Computed properties of RbK2F3 (Immm)

This crystal was built from RbNa2F3 (Immm; itself a constructed crystal) by replacing Na by K.

We optimised the atoms and lattice with plane-wave PBEsol in our DFT code, keeping the symmetry. We then ran the hybrid HSE06 (our DFT code) on the result. For comparison we relaxed it with the machine-learned potential PET-MAD-S 1.6.

Computing times, on virtual CPUs of a shared AMD EPYC server
Method | k-points | One run
PBEsol (our DFT code) | 11×11×11 | 62 s on 1 CPU
r2SCAN (Quantum ESPRESSO) | 11×11×11 | not given
r2SCAN-L (VASP) | 11×11×11 | not given
HSE06 (our DFT code) | 6×6×6 | 48 s on 2 CPUs
HISS (our DFT code) | 6×6×6 | 43 s on 2 CPUs
HSE06+BSE (VASP) | 5×5×5 | not given
PET-MAD-S 1.6 | n/a | under 1 s on 1 CPU
One run is the wall time to compute the 6-atom cell from scratch, at fixed geometry with those k-points, plus any analysis of its bands, orbitals and charges, which differs between methods. The time of a method with +BSE in its name includes its semilocal bands and screening, but not the run whose gap it borrows.

A machine-learned potential finds that this structure, once disturbed, distorts and gains at least 69 meV per atom.

The crystal is orthorhombic (Immm). Its primitive cell in fractional coordinates:
a, b, c = 3.725, 5.109, 7.295 Å; α, β, γ = 110.5°, 75.21°, 90°
F 0.5 0.5 0
F 0.324 0.176 0.352
F 0.676 0.824 0.648
K 0.6861 0.3139 0.6279
K 0.3139 0.6861 0.3721
Rb 0 0 0

Rb has 8 F at 2.97 to 3.16 Å; K has 5 F at 2.45 to 2.60 Å.

Band gap (eV): PBEsol gives 5.14, HSE06 gives 7.14
Formation energy (eV/atom): PBEsol gives −2.622, PET-MAD-S 1.6 gives −2.868
Volume per atom (Å³): PBEsol gives 20.86, PET-MAD-S 1.6 gives 20.96
Bulk modulus (GPa): PBEsol gives 25, PET-MAD-S 1.6 gives 27
Harmonic-mean electron mass (m_e): PBEsol gives 0.536
Shear modulus (GPa): PBEsol gives 9, PET-MAD-S 1.6 gives 11

In PBEsol the gap is direct; the valence edge is mainly F p; the conduction edge is mainly K s and Rb s. Local-orbital LDA in the program SIESTA disagrees on the volume per atom, giving 18.88 Å³. Excitons were added by the Bethe-Salpeter equation (HSE06+BSE, in VASP), on PBEsol bands moved rigidly to the gap of HSE06. In tests, such excitons' binding energies lay up to 35% above those of published calculations. The ions are held still. In a polar crystal their screening weakens the real binding, at times severalfold if it is well under 1 eV. The equation's k-mesh and limited bands can put its refractive index 5% off, or 10% near the absorption edge. HSE06's gap is often 1 to 3 eV too narrow in a wide-gap crystal, and about 1 eV in a thin film, which puts the excitons too low by as much, and an index up to 15% too high. In HSE06+BSE, the lowest direct exciton's binding energy is 1.71 eV, the lowest bright exciton's energy is 5.44 eV and the mean refractive index at 589 nm is 1.49. The binding energy counts from the smallest direct gap, and that exciton is bright.

At 0 K, PBEsol finds it unstable, with imaginary vibration at the zone centre (down to 85i cm⁻¹).